Relaxed point defects in AlSbCaTe (P63mc)

Each is one defect in a periodic cell, named by the atoms that it adds and removes. Nearby atoms may have rearranged, and its site needn't be the most stable one. Unless it was free, the lattice is the bulk crystal's, which may come from another functional.

Zr in place of one Al atom (Al13Ca14Sb14Te14Zr, charge +1), loosely relaxed in r2SCAN+rVV10:
56
Lattice="-8.7709 -7.5958 0 -10.9636 3.7979 0 0 0 -14.8342" pbc="T T T"
Sb -13.148 -5.054 -13.929
Sb -8.783 -4.972 -13.892
Sb -15.352 -1.283 -13.924
Sb -6.565 -1.276 -13.942
Sb -2.299 -1.304 -13.911
Sb -10.979 -1.233 -13.946
Sb -8.69 2.474 -13.9
Ca -13.156 -2.528 -11.754
Ca -8.791 -2.473 -11.757
Ca -10.987 -6.313 -11.715
Ca -4.431 -2.572 -11.739
Ca -17.521 -2.531 -11.713
Ca -10.985 1.249 -11.717
Ca -6.537 1.242 -11.735
Te -8.774 -7.592 -10.095
Te -15.327 -3.81 -10.096
Te -10.959 -3.769 -10.099
Te -6.638 -3.789 -10.094
Te -13.182 -0.004 -10.09
Te -8.766 0.036 -10.088
Te -4.368 -0.042 -10.085
Al -8.766 -7.583 -7.529
Al -15.334 -3.785 -7.531
Al -10.96 -3.775 -7.536
Al -6.585 -3.786 -7.533
Al -13.154 0.008 -7.527
Al -8.761 0.02 -7.527
Al -4.373 0.006 -7.525
Sb -10.962 -6.321 -6.533
Sb -17.537 -2.532 -6.534
Sb -13.152 -2.53 -6.523
Sb -8.773 -2.52 -6.532
Sb -4.398 -2.542 -6.537
Sb -10.963 1.263 -6.529
Sb -6.564 1.263 -6.535
Ca -13.149 -5.049 -4.357
Ca -8.769 -5.018 -4.432
Ca -15.348 -1.273 -4.361
Ca -6.572 -1.267 -4.358
Ca -2.239 -1.293 -4.447
Ca -8.722 2.51 -4.441
Ca -10.965 -1.26 -4.349
Te -10.966 3.785 -2.793
Te -15.361 -3.804 -2.686
Te -10.934 -3.799 -2.684
Te -6.59 -3.811 -2.691
Te -13.164 0.026 -2.692
Te -8.761 0.029 -2.697
Te -4.359 0.005 -2.702
Al -15.305 -3.786 -0.129
Al -11.015 -3.756 -0.129
Al -6.525 -3.785 -0.137
Al -8.763 -0.061 -0.142
Al -13.185 -0.038 -0.134
Al -4.431 0.027 -0.146
Zr -10.968 3.788 -0.11

Zr in place of one Al atom (Al13Ca14Sb14Te14Zr, charge -1, atomic moments summing to 1 μB), loosely relaxed in r2SCAN+rVV10:
56
Lattice="-8.7709 -7.5958 0 -10.9636 3.7979 0 0 0 -14.8342" pbc="T T T"
Sb -11.006 -1.229 -13.953
Sb -13.12 -5.05 -13.945
Sb -8.766 -4.947 -13.864
Sb -15.367 -1.312 -13.941
Sb -6.58 -1.278 -13.948
Sb -8.646 2.459 -13.857
Sb -2.356 -1.323 -13.843
Ca -10.959 -6.327 -11.819
Ca -17.559 -2.555 -11.827
Ca -4.446 -2.579 -11.772
Ca -13.17 -2.528 -11.792
Ca -8.799 -2.49 -11.816
Ca -6.543 1.244 -11.79
Ca -10.98 1.276 -11.836
Te -15.357 -3.802 -10.111
Te -10.973 -3.788 -10.117
Te -6.65 -3.819 -10.109
Te -13.163 0.009 -10.109
Te -8.78 0.03 -10.117
Te -4.356 -0.022 -10.109
Te -0.01 -0.007 -10.111
Al -10.959 -3.773 -7.554
Al -6.579 -3.783 -7.551
Al -8.762 0.017 -7.557
Al -4.373 0.015 -7.55
Al -8.76 -7.581 -7.546
Al -15.332 -3.779 -7.549
Al -13.152 0.01 -7.547
Sb -10.961 -6.318 -6.54
Sb -17.529 -2.527 -6.535
Sb -13.152 -2.528 -6.52
Sb -8.773 -2.52 -6.531
Sb -4.392 -2.533 -6.536
Sb -10.96 1.261 -6.536
Sb -6.569 1.264 -6.539
Ca -8.759 -5.028 -4.382
Ca -2.21 -1.271 -4.396
Ca -8.729 2.522 -4.392
Ca -13.135 -5.057 -4.341
Ca -15.345 -1.267 -4.33
Ca -6.568 -1.259 -4.331
Ca -10.963 -1.247 -4.322
Te -19.718 -3.797 -2.823
Te -15.331 -3.804 -2.677
Te -10.939 -3.785 -2.672
Te -6.575 -3.793 -2.669
Te -13.164 0.031 -2.669
Te -8.756 0.021 -2.673
Te -4.363 0.011 -2.678
Al -15.323 -3.842 -0.088
Al -10.952 -3.756 -0.084
Al -6.555 -3.8 -0.079
Al -13.212 -0.001 -0.078
Al -8.764 -0.029 -0.083
Al -4.422 0.011 -0.09
Zr -10.988 3.762 -0.031

Zr in place of one Al atom (Al13Ca14Sb14Te14Zr, atomic moments summing to 0.5 μB), loosely relaxed in r2SCAN+rVV10:
56
Lattice="-8.7709 -7.5958 0 -10.9636 3.7979 0 0 0 -14.8342" pbc="T T T"
Sb -6.555 -1.282 -13.954
Sb -13.128 -5.05 -13.939
Sb -8.782 -4.972 -13.891
Sb -15.342 -1.287 -13.934
Sb -10.984 -1.217 -13.95
Sb -8.688 2.471 -13.894
Sb -2.344 -1.324 -13.821
Ca -17.556 -2.554 -11.818
Ca -13.164 -2.53 -11.774
Ca -8.787 -2.493 -11.801
Ca -6.548 1.255 -11.78
Ca -10.987 -6.315 -11.739
Ca -4.457 -2.582 -11.728
Ca -10.982 1.245 -11.737
Te -8.773 -7.594 -10.101
Te -15.358 -3.798 -10.114
Te -10.963 -3.768 -10.105
Te -6.66 -3.832 -10.101
Te -13.183 -0.007 -10.089
Te -8.758 0.017 -10.105
Te -4.384 -0.025 -10.09
Al -15.335 -3.782 -7.551
Al -8.761 -7.582 -7.536
Al -10.96 -3.773 -7.542
Al -6.58 -3.788 -7.543
Al -13.154 0.009 -7.528
Al -8.759 0.018 -7.544
Al -4.375 0.011 -7.532
Sb -10.961 -6.319 -6.537
Sb -17.53 -2.531 -6.534
Sb -13.156 -2.532 -6.522
Sb -8.77 -2.52 -6.536
Sb -4.396 -2.538 -6.532
Sb -10.958 1.262 -6.535
Sb -6.567 1.266 -6.538
Ca -8.763 -5.008 -4.413
Ca -2.213 -1.276 -4.423
Ca -8.715 2.514 -4.421
Ca -13.145 -5.05 -4.347
Ca -15.353 -1.273 -4.339
Ca -10.963 -1.257 -4.34
Ca -6.57 -1.265 -4.342
Te -19.703 -3.783 -2.829
Te -15.346 -3.807 -2.667
Te -10.941 -3.789 -2.68
Te -6.584 -3.798 -2.67
Te -13.163 0.034 -2.687
Te -8.76 0.023 -2.691
Te -4.353 0.005 -2.692
Al -15.314 -3.808 -0.092
Al -6.543 -3.805 -0.097
Al -10.97 -3.741 -0.104
Al -13.178 -0.011 -0.115
Al -8.742 -0.038 -0.116
Al -4.407 0.03 -0.123
Zr -0.043 -0.037 -0.103

Zr in place of one Al atom (Al13Ca14Sb14Te14Zr, charge +1), loosely relaxed in HSE06:
56
Lattice="-8.7709 -7.5958 0 -10.9636 3.7979 0 0 0 -14.8342" pbc="T T T"
Sb -13.148 -5.055 -13.952
Sb -6.564 -1.282 -13.968
Sb -10.98 -1.235 -13.969
Sb -8.785 -4.993 -13.923
Sb -15.353 -1.282 -13.945
Sb -2.287 -1.297 -13.94
Sb -8.706 2.479 -13.933
Ca -8.792 -2.484 -11.756
Ca -10.985 -6.312 -11.707
Ca -4.428 -2.571 -11.737
Ca -17.523 -2.534 -11.705
Ca -13.158 -2.528 -11.746
Ca -10.987 1.248 -11.707
Ca -6.543 1.245 -11.735
Te -8.774 -7.592 -10.091
Te -15.328 -3.813 -10.091
Te -10.96 -3.768 -10.097
Te -6.638 -3.788 -10.092
Te -13.188 -0.005 -10.088
Te -8.762 0.031 -10.087
Te -4.371 -0.041 -10.085
Al -8.764 -7.581 -7.523
Al -15.33 -3.781 -7.526
Al -10.961 -3.772 -7.532
Al -6.585 -3.784 -7.529
Al -13.155 0.008 -7.524
Al -8.761 0.023 -7.524
Al -4.371 0.009 -7.523
Sb -10.961 -6.319 -6.543
Sb -17.534 -2.53 -6.545
Sb -13.151 -2.529 -6.53
Sb -8.774 -2.519 -6.542
Sb -4.397 -2.541 -6.547
Sb -10.965 1.263 -6.542
Sb -6.563 1.265 -6.546
Ca -8.767 -5.019 -4.413
Ca -2.234 -1.29 -4.427
Ca -8.723 2.514 -4.423
Ca -13.147 -5.048 -4.338
Ca -15.347 -1.271 -4.341
Ca -10.964 -1.258 -4.33
Ca -6.571 -1.266 -4.338
Te -10.963 3.791 -2.756
Te -15.362 -3.804 -2.684
Te -10.933 -3.8 -2.682
Te -6.59 -3.813 -2.691
Te -13.162 0.029 -2.69
Te -8.76 0.032 -2.696
Te -4.355 0.006 -2.7
Al -15.308 -3.788 -0.129
Al -11.013 -3.761 -0.13
Al -6.53 -3.793 -0.139
Al -8.764 -0.064 -0.144
Al -13.185 -0.039 -0.135
Al -4.431 0.025 -0.148
Zr -10.968 3.791 -0.105

Zr in place of one Al atom (Al13Ca14Sb14Te14Zr, atomic moments summing to 0.5 μB), relaxed in HSE06:
56
Lattice="-8.7709 -7.5958 0 -10.9636 3.7979 0 0 0 -14.8342" pbc="T T T"
Sb -13.126 -5.051 -13.957
Sb -15.347 -1.292 -13.953
Sb -6.558 -1.286 -13.97
Sb -10.987 -1.219 -13.972
Sb -8.783 -4.983 -13.918
Sb -8.699 2.473 -13.919
Sb -2.34 -1.32 -13.845
Ca -17.56 -2.558 -11.813
Ca -13.169 -2.53 -11.765
Ca -8.789 -2.502 -11.794
Ca -6.553 1.26 -11.776
Ca -10.984 -6.315 -11.731
Ca -4.449 -2.579 -11.724
Ca -10.984 1.246 -11.729
Te -15.365 -3.797 -10.115
Te -10.967 -3.766 -10.106
Te -6.656 -3.836 -10.106
Te -13.183 -0.007 -10.086
Te -8.754 0.016 -10.102
Te -4.386 -0.025 -10.091
Te -0.001 0.001 -10.096
Al -15.334 -3.777 -7.552
Al -8.759 -7.577 -7.529
Al -10.96 -3.768 -7.541
Al -6.579 -3.787 -7.546
Al -13.153 0.007 -7.525
Al -8.757 0.021 -7.539
Al -4.373 0.014 -7.531
Sb -10.961 -6.315 -6.55
Sb -17.527 -2.528 -6.546
Sb -13.156 -2.534 -6.53
Sb -8.768 -2.519 -6.547
Sb -4.396 -2.538 -6.546
Sb -10.959 1.262 -6.549
Sb -6.564 1.27 -6.55
Ca -8.761 -5.006 -4.394
Ca -2.209 -1.272 -4.404
Ca -8.713 2.516 -4.401
Ca -13.142 -5.048 -4.327
Ca -15.35 -1.273 -4.32
Ca -10.962 -1.253 -4.324
Ca -6.566 -1.263 -4.323
Te -19.702 -3.782 -2.807
Te -15.343 -3.805 -2.664
Te -10.938 -3.788 -2.677
Te -6.58 -3.799 -2.67
Te -13.158 0.037 -2.683
Te -8.759 0.024 -2.686
Te -4.348 0.008 -2.688
Al -15.319 -3.817 -0.091
Al -6.549 -3.81 -0.099
Al -10.969 -3.749 -0.105
Al -13.186 -0.011 -0.113
Al -8.744 -0.039 -0.113
Al -4.411 0.025 -0.121
Zr -0.046 -0.04 -0.107

Zr in place of one Al atom (Al13Ca14Sb14Te14Zr, charge -1, atomic moments summing to 1 μB), loosely relaxed in HSE06:
56
Lattice="-8.7709 -7.5958 0 -10.9636 3.7979 0 0 0 -14.8342" pbc="T T T"
Sb -13.114 -5.048 -13.964
Sb -15.37 -1.319 -13.961
Sb -6.579 -1.281 -13.966
Sb -11.012 -1.227 -13.976
Sb -8.764 -4.949 -13.876
Sb -2.356 -1.322 -13.861
Sb -8.65 2.455 -13.871
Ca -10.96 -6.324 -11.812
Ca -17.558 -2.555 -11.821
Ca -4.439 -2.581 -11.765
Ca -13.173 -2.53 -11.78
Ca -8.802 -2.494 -11.8
Ca -6.545 1.248 -11.777
Ca -10.981 1.274 -11.827
Te -15.362 -3.799 -10.11
Te -10.976 -3.791 -10.116
Te -6.647 -3.822 -10.109
Te -13.16 0.006 -10.112
Te -8.78 0.033 -10.114
Te -4.354 -0.026 -10.108
Te -0.008 -0.004 -10.112
Al -10.961 -3.771 -7.554
Al -6.575 -3.781 -7.551
Al -13.15 0.012 -7.55
Al -8.764 0.018 -7.554
Al -8.76 -7.58 -7.543
Al -15.332 -3.775 -7.549
Al -4.373 0.019 -7.549
Sb -10.961 -6.316 -6.555
Sb -17.529 -2.526 -6.552
Sb -4.389 -2.532 -6.551
Sb -10.961 1.26 -6.552
Sb -6.57 1.267 -6.554
Sb -13.152 -2.526 -6.536
Sb -8.771 -2.523 -6.548
Ca -8.758 -5.034 -4.361
Ca -2.203 -1.266 -4.373
Ca -8.735 2.526 -4.371
Ca -13.133 -5.053 -4.327
Ca -15.345 -1.267 -4.317
Ca -6.568 -1.258 -4.317
Ca -10.962 -1.245 -4.31
Te -19.718 -3.797 -2.793
Te -15.332 -3.804 -2.673
Te -10.936 -3.782 -2.671
Te -6.571 -3.793 -2.667
Te -13.164 0.029 -2.669
Te -8.758 0.02 -2.67
Te -4.363 0.015 -2.677
Al -15.328 -3.853 -0.086
Al -10.945 -3.76 -0.085
Al -6.56 -3.805 -0.079
Al -13.22 0.001 -0.08
Al -8.764 -0.031 -0.082
Al -4.421 0.009 -0.09
Zr -10.988 3.765 -0.035
